Relaxed structures: K0.5Na0.5SbO3/KNbO3 on SrTiO3(001)

Each layer is strained to the substrate's lattice, and an alloy is one ordered cell. In a superlattice, the layers' middles were held while the interfaces relaxed.

Bulk K0.5Na0.5SbO3, strained in its (001) plane, started from a⁻a⁻c⁻ tilts (K0.5Na0.5SbO3), relaxed in r2SCAN:
{"group": "P2/c", "cell": {"a": 5.524, "b": 5.524, "c": 7.856, "beta": 90.26}, "sites": [["K", "2f", 0.5, 0.4997, 0.25], ["Na", "2e", 0, 0.0025, 0.25], ["O", "2e", 0, 0.4434, 0.25], ["O", "2f", 0.5, 0.0357, 0.25], ["O", "4g", 0.2187, 0.219, 0.5254], ["O", "4g", 0.2719, 0.2721, 0.9796], ["Sb", "2c", 0, 0.5, 0], ["Sb", "2d", 0.5, 0, 0]]}

A superlattice of the two layers (18 K, 6 Na, 13 Nb, 72 O and 11 Sb atoms), relaxed in r2SCAN:
120
Lattice="5.524 0 0 0 5.524 0 0 0 47.804" pbc="T T T"
O 4.173 4.121 0.078
K 2.789 5.506 1.919
O 0.094 0.199 1.955
Na 0.041 2.704 1.97
O 2.635 2.674 1.969
O 4.355 3.935 3.678
O 3.979 1.214 3.927
Sb 2.768 2.766 3.934
O 1.548 4.309 3.903
Sb 5.521 5.52 3.922
O 1.173 1.59 4.158
K 2.716 0.044 5.886
Na 5.467 2.818 5.882
O 3.018 2.907 5.892
O 5.388 5.263 5.889
O 1.184 1.578 7.568
Sb 0 0 7.852
O 3.988 1.226 7.852
Sb 2.762 2.762 7.852
O 1.536 4.298 7.852
O 4.34 3.946 8.136
O 0.149 0.268 9.815
O 2.494 2.613 9.815
Na 0.058 2.705 9.815
K 2.805 5.481 9.815
O 4.34 3.946 11.495
Sb 0 0 11.778
O 3.988 1.226 11.778
Sb 2.762 2.762 11.778
O 1.536 4.298 11.778
O 1.184 1.578 12.062
K 2.719 0.043 13.742
Na 5.466 2.819 13.742
O 3.03 2.911 13.742
O 5.375 5.256 13.742
O 1.182 1.581 15.431
O 3.984 1.221 15.705
Sb 2.765 2.763 15.707
O 1.542 4.303 15.708
Sb 0 5.523 15.706
O 4.346 3.942 15.988
O 0.133 0.255 17.672
O 2.513 2.626 17.673
Na 0.061 2.705 17.683
K 2.809 5.482 17.68
O 4.357 3.931 19.419
Sb 0.004 0.004 19.639
Sb 2.757 2.761 19.641
O 3.973 1.214 19.665
O 1.552 4.318 19.652
O 1.168 1.596 19.878
Na 5.464 2.767 21.605
O 2.896 2.855 21.613
O 5.445 5.393 21.612
K 2.737 0.02 21.665
O 1.326 1.46 23.51
O 4.146 1.405 23.612
Nb 2.75 2.727 23.607
O 1.418 4.204 23.628
Nb 5.507 5.477 23.608
O 4.145 4.16 23.693
O 0.026 0.03 25.622
K 2.763 0.001 25.628
O 2.735 2.731 25.618
K 5.518 2.765 25.619
Nb 0 0.049 27.638
O 4.131 1.353 27.641
Nb 2.758 2.807 27.64
O 1.364 4.109 27.639
O 4.156 4.113 27.618
O 1.401 1.346 27.66
K 2.762 0.007 29.659
O 2.767 2.764 29.655
K 5.523 2.77 29.658
O 5.52 5.516 29.657
Nb 0 0 31.675
O 1.378 1.384 31.674
O 4.14 1.378 31.676
Nb 2.762 2.762 31.675
O 1.384 4.146 31.674
O 4.146 4.14 31.676
O 0.001 0 33.691
K 2.762 0 33.691
K 0 2.762 33.691
O 2.761 2.762 33.691
Nb 0 0 35.707
O 1.378 1.384 35.708
O 4.14 1.378 35.706
Nb 2.762 2.762 35.707
O 1.384 4.146 35.708
O 4.146 4.14 35.706
K 2.762 0 37.723
O 5.523 0 37.723
K 0 2.762 37.723
O 2.763 2.762 37.723
Nb 5.482 0.004 39.724
O 1.411 1.361 39.734
O 4.175 1.392 39.738
O 4.176 4.129 39.743
O 1.408 4.158 39.738
Nb 2.719 2.765 39.753
O 2.757 2.755 41.741
O 0.006 0.007 41.767
K 2.763 0.001 41.752
K 0 2.763 41.753
O 4.11 4.159 43.739
Nb 0.043 0 43.752
O 1.354 1.396 43.783
O 4.112 1.369 43.764
Nb 2.807 2.766 43.784
O 1.35 4.126 43.759
K 2.769 0 45.77
K 0.009 2.761 45.775
O 2.785 2.796 45.777
O 5.493 5.491 45.78
O 1.382 1.384 47.693
Sb 0.005 0.001 47.773
O 4.149 1.385 47.777
Nb 2.757 2.751 47.796
O 1.383 4.145 47.796
